Relaxed structures: K3NaMo2O8

In K3NaMo2O8, one O atom in 24 (3-fold site) was replaced by N or S. All runs used one cell of 42 atoms, in which the atoms and the lattice relaxed.

K3NaMo2O8 (P-3m1), relaxed in r2SCAN+D3(BJ):
{"group": "P-3m1", "cell": {"a": 5.94, "c": 7.572}, "sites": [["K", "1a", 0, 0, 0], ["K", "2d", "1/3", "2/3", 0.3515], ["Mo", "2d", "1/3", "2/3", 0.788], ["Na", "1b", 0, 0, 0.5], ["O", "2d", "1/3", "2/3", 0.02], ["O", "6i", 0.1737, 0.3474, 0.7008]]}

N substituting for O (3-fold site) in K3NaMo2O8 (P-3m1), 1 in 24, spin-polarized, relaxed in HSE06:
42
Lattice="3.0653 5.2982 7.7099 6.0687 0.0289 -7.7048 -3.0398 5.3117 -7.7291" pbc="T T T"
Na 3.027 5.322 -11.558
O 4.787 4.336 -10.18
O 1.577 4.217 -9.965
O 3.149 7.121 -9.904
K -2.853 5.294 -7.783
O -0.033 7.012 -7.768
O 3.191 1.772 -7.737
O -0.115 3.657 -7.695
O 6.069 3.668 -7.674
K 3.051 5.224 -7.742
Mo 2.961 1.814 -6.013
Mo -0.082 7.125 -6.032
Mo 6.031 7.126 -6.022
O 4.476 6.433 -5.581
O 2.969 3.483 -5.451
O 6.059 8.799 -5.475
O -1.559 6.385 -5.418
O 1.278 6.29 -5.282
O 4.25 0.96 -5.164
K -0.019 3.602 -5.128
K 6.027 3.56 -5.129
K 3 8.891 -5.131
Na 3.022 5.355 -3.919
K 3.132 1.79 -2.594
N 4.866 4.366 -2.588
K 0.037 7.021 -2.601
K 6.177 7.075 -2.578
O 1.82 9.681 -2.542
O 1.55 4.267 -2.31
O 0.082 1.824 -2.233
O 7.737 4.198 -2.169
O 3.067 7.142 -2.239
Mo 0.084 3.504 -1.705
Mo 6.197 3.501 -1.651
Mo 3.117 8.821 -1.716
O 5.853 3.702 0.043
O 0.227 7.002 -0.037
K 2.86 5.368 0.07
O 2.983 3.489 2.237
O 4.488 6.393 2.169
O 1.224 6.22 2.549
Na 3.061 5.298 3.865

N substituting for O (3-fold site) in K3NaMo2O8 (P-3m1), 1 in 24, spin-polarized, relaxed in PBEsol:
42
Lattice="3.0448 5.2363 7.6446 5.9794 0.0212 -7.6153 -3.0193 5.2345 -7.6535" pbc="T T T"
Na 2.97 5.235 -11.437
O 4.696 4.342 -10.026
O 1.549 4.158 -9.927
O 3.016 7.021 -9.765
O 3.069 1.872 -7.717
K 2.956 5.061 -7.654
K -2.788 5.236 -7.688
O -0.054 3.65 -7.566
O 5.998 3.62 -7.519
Mo 2.907 1.773 -5.972
Mo -0.084 7.014 -5.989
Mo 5.982 6.985 -5.973
O 4.365 6.351 -5.618
O 6.049 8.656 -5.378
O 2.973 3.411 -5.296
O 1.304 6.124 -5.332
O -1.551 6.26 -5.332
O 4.224 0.843 -5.219
K 2.978 8.759 -5.053
K 5.937 3.466 -5.015
K -0.015 3.559 -5.032
Na 2.988 5.302 -3.886
K 3.088 1.785 -2.611
N 4.817 4.38 -2.589
K -0.002 6.968 -2.581
K 6.119 7.008 -2.582
O 1.752 9.565 -2.468
O 1.568 4.211 -2.285
O 0.034 1.789 -2.211
O 3.018 7.007 -2.187
O 7.657 4.157 -2.023
Mo 0.083 3.475 -1.656
Mo 3.082 8.702 -1.669
Mo 6.06 3.495 -1.579
O 2.882 1.749 -0.091
O 0.363 6.902 -0.076
O 5.586 3.75 0.104
K 2.858 5.236 0.073
O 4.403 6.297 2.168
O 2.999 3.435 2.294
O 1.194 6.018 2.56
Na 3.023 5.222 3.863

N substituting for O (3-fold site) in K3NaMo2O8 (P-3m1), 1 in 24, spin-polarized, relaxed in r2SCAN:
42
Lattice="2.9948 5.1786 7.6088 6.0429 0.0179 -7.6419 -2.9962 5.2171 -7.6347" pbc="T T T"
Na 3.034 5.222 -11.445
O 1.467 4.26 -9.956
O 4.591 4.251 -9.949
O 3.05 6.978 -9.821
O 3.074 1.907 -7.753
K 3.013 5.044 -7.643
O 0.016 3.605 -7.517
Mo 3.026 1.748 -6.003
Mo -0.014 6.938 -6.013
Mo 6.017 6.959 -6.03
O 4.565 6.126 -5.452
O 4.45 0.911 -5.357
O 1.447 6.12 -5.427
O 3.003 3.358 -5.267
O -1.415 6.102 -5.316
O 6.016 8.574 -5.309
K 0.013 3.472 -4.988
K 6.056 3.512 -5.003
K 3.008 8.687 -5.001
Na 2.983 5.24 -3.872
K 3.016 1.737 -2.653
K 0.014 6.946 -2.672
K 6.067 6.935 -2.68
N 4.63 4.234 -2.402
O 1.386 4.308 -2.37
O 1.622 9.448 -2.384
O 7.55 4.2 -2.348
O 0.029 1.795 -2.228
O 3.031 6.967 -2.217
Mo 3.03 8.652 -1.662
Mo 6.104 3.448 -1.624
Mo 0.002 3.472 -1.646
O 2.903 1.773 -0.13
O 0.017 7.057 -0.142
K 2.916 5.12 0.014
K 0.05 10.333 -0.034
O 0.046 3.593 0.108
O 6.023 3.726 0.114
O 4.574 6.077 2.186
O 2.999 3.36 2.293
O 1.389 6.084 2.263
Na 3.011 5.184 3.79

S substituting for O (3-fold site) in K3NaMo2O8 (P-3m1), 1 in 24, relaxed in HSE06:
42
Lattice="3.0544 5.2754 7.6933 6.1488 -0.0429 -7.6797 -3.2059 5.4514 -7.7537" pbc="T T T"
Na 2.93 5.396 -11.51
O 1.302 4.351 -10.118
O 4.553 4.28 -9.87
O 3.003 7.087 -9.609
O 3.352 1.759 -7.679
K 2.928 5.147 -7.714
O -0.559 6.873 -7.74
O 3.7 9.108 -7.697
Mo -0.259 7.222 -6.063
Mo 3.067 1.835 -5.965
Mo 6.044 7.19 -6.028
O 4.485 6.512 -5.565
O 2.967 3.525 -5.476
O 1.179 6.357 -5.517
O 6.16 8.851 -5.452
K 2.863 8.897 -5.259
K 0.01 3.568 -5.191
O 4.398 1.083 -5.084
K 6.11 3.629 -5.095
O -1.625 6.667 -5.098
Na 2.824 5.463 -4.103
O 7.736 3.87 -2.651
O 1.191 4.377 -2.615
K -0.093 6.949 -2.64
K 6.103 7.219 -2.564
O 2.718 7.311 -2.603
K 3.089 1.614 -2.501
O -0.138 1.873 -2.293
O 1.526 9.865 -2.263
S 4.599 4.413 -2.153
Mo 2.896 8.864 -1.796
Mo -0.081 3.543 -1.732
Mo 6.463 3.34 -1.586
O 0.165 7.111 -0.064
O 3.05 8.639 -0.071
K 0.039 0.111 0.017
O 0.197 3.651 -0.012
K 2.665 5.547 0.129
O 3.194 3.487 1.993
O 4.617 6.323 2.213
O 1.16 6.31 2.479
Na 3.062 5.293 3.8

S substituting for O (3-fold site) in K3NaMo2O8 (P-3m1), 1 in 24, relaxed in PBEsol:
42
Lattice="2.9979 5.2268 7.6116 6.0961 -0.0486 -7.6182 -3.1358 5.3683 -7.6531" pbc="T T T"
Na 2.941 5.319 -11.382
O 1.358 4.264 -10.01
O 4.546 4.28 -9.778
O 2.938 6.953 -9.478
O 3.338 1.808 -7.663
O -0.528 6.771 -7.702
K 2.888 5.028 -7.625
O 3.773 8.98 -7.569
Mo -0.245 7.131 -6.009
Mo 5.988 7.102 -5.997
Mo 3.039 1.799 -5.934
O 4.405 6.441 -5.535
O 2.995 3.476 -5.357
O 1.156 6.209 -5.422
O 6.15 8.762 -5.386
K 2.86 8.812 -5.183
O 4.343 0.957 -5.069
K 0.024 3.497 -5.083
O -1.656 6.63 -5.055
K 6.022 3.593 -5.014
Na 2.821 5.395 -4.038
O 7.685 3.766 -2.677
K -0.073 6.824 -2.644
K 6.051 7.175 -2.596
K 3.107 1.637 -2.511
O 1.264 4.287 -2.536
O 2.67 7.187 -2.531
O -0.176 1.814 -2.276
O 1.512 9.793 -2.256
S 4.578 4.426 -2.097
Mo 2.867 8.768 -1.752
Mo -0.062 3.482 -1.677
Mo 6.413 3.291 -1.562
O 0.187 7.032 -0.107
K 0.054 0.133 0.043
O 3.017 8.584 -0.008
O 0.2 3.557 0.061
K 2.606 5.495 0.105
O 3.205 3.483 1.94
O 4.491 6.269 2.122
O 1.139 6.189 2.454
Na 3.018 5.221 3.739

S substituting for O (3-fold site) in K3NaMo2O8 (P-3m1), 1 in 24, relaxed in r2SCAN:
42
Lattice="3.0051 5.2132 7.6078 6.1005 -0.0342 -7.6202 -3.1278 5.3567 -7.657" pbc="T T T"
Na 2.954 5.319 -11.385
O 1.353 4.306 -9.994
O 4.552 4.261 -9.823
O 3.044 6.945 -9.537
O 3.333 1.828 -7.682
O -0.479 6.768 -7.73
K 2.909 5.044 -7.627
O 3.762 8.928 -7.542
Mo 3.053 1.796 -5.95
Mo -0.224 7.108 -6.03
Mo 5.99 7.094 -6.004
O 4.436 6.387 -5.516
O 1.209 6.238 -5.439
O 6.114 8.751 -5.382
O 2.968 3.462 -5.349
O 4.389 0.987 -5.108
K -0.003 3.506 -5.058
O -1.619 6.535 -5.095
K 2.858 8.81 -5.145
K 6.051 3.581 -5.002
Na 2.834 5.383 -4.035
K -0.053 6.85 -2.671
K 3.028 1.64 -2.569
O 7.703 3.852 -2.623
K 6.04 7.153 -2.631
O 1.269 4.324 -2.509
O 2.741 7.173 -2.52
O -0.109 1.821 -2.299
O 1.51 9.737 -2.283
S 4.569 4.381 -2.086
Mo -0.056 3.485 -1.683
Mo 2.887 8.76 -1.746
Mo 6.433 3.293 -1.549
O 0.168 7.022 -0.115
K 0.042 0.119 0.047
O 3.014 8.585 0.001
O 0.162 3.553 0.061
K 2.609 5.49 0.093
O 3.139 3.474 1.967
O 4.544 6.204 2.125
O 1.172 6.202 2.436
Na 3.022 5.218 3.725

S substituting for O (3-fold site) in K3NaMo2O8 (P-3m1), 1 in 24, relaxed in r2SCAN+D3(BJ):
42
Lattice="2.9768 5.1646 7.548 6.0514 -0.0279 -7.5677 -3.089 5.3024 -7.5976" pbc="T T T"
Na 2.944 5.272 -11.299
O 1.362 4.28 -9.905
O 4.522 4.234 -9.758
O 3.041 6.871 -9.48
O 3.32 1.824 -7.657
O -0.454 6.695 -7.708
K 2.886 5.002 -7.564
O 3.753 8.825 -7.45
Mo -0.213 7.037 -6.007
Mo 5.938 7.035 -5.977
Mo 3.037 1.774 -5.927
O 4.395 6.32 -5.473
O 1.216 6.174 -5.403
O 2.956 3.429 -5.3
O 6.071 8.685 -5.344
O 4.369 0.956 -5.09
O -1.607 6.459 -5.078
K 2.827 8.738 -5.079
K -0.012 3.474 -4.989
K 5.993 3.553 -4.942
Na 2.822 5.329 -3.999
K -0.039 6.791 -2.68
K 2.995 1.638 -2.589
O 7.651 3.845 -2.589
K 5.983 7.089 -2.645
O 1.284 4.287 -2.469
O 2.746 7.09 -2.48
O -0.096 1.793 -2.29
O 1.493 9.638 -2.289
S 4.525 4.349 -2.048
Mo -0.047 3.448 -1.657
Mo 2.87 8.683 -1.719
Mo 6.387 3.266 -1.52
O 0.163 6.959 -0.14
K 0.039 0.115 0.047
O 2.981 8.525 0.03
O 0.159 3.505 0.088
K 2.581 5.446 0.082
O 3.105 3.454 1.941
O 4.501 6.132 2.087
O 1.172 6.139 2.406
Na 2.993 5.171 3.679
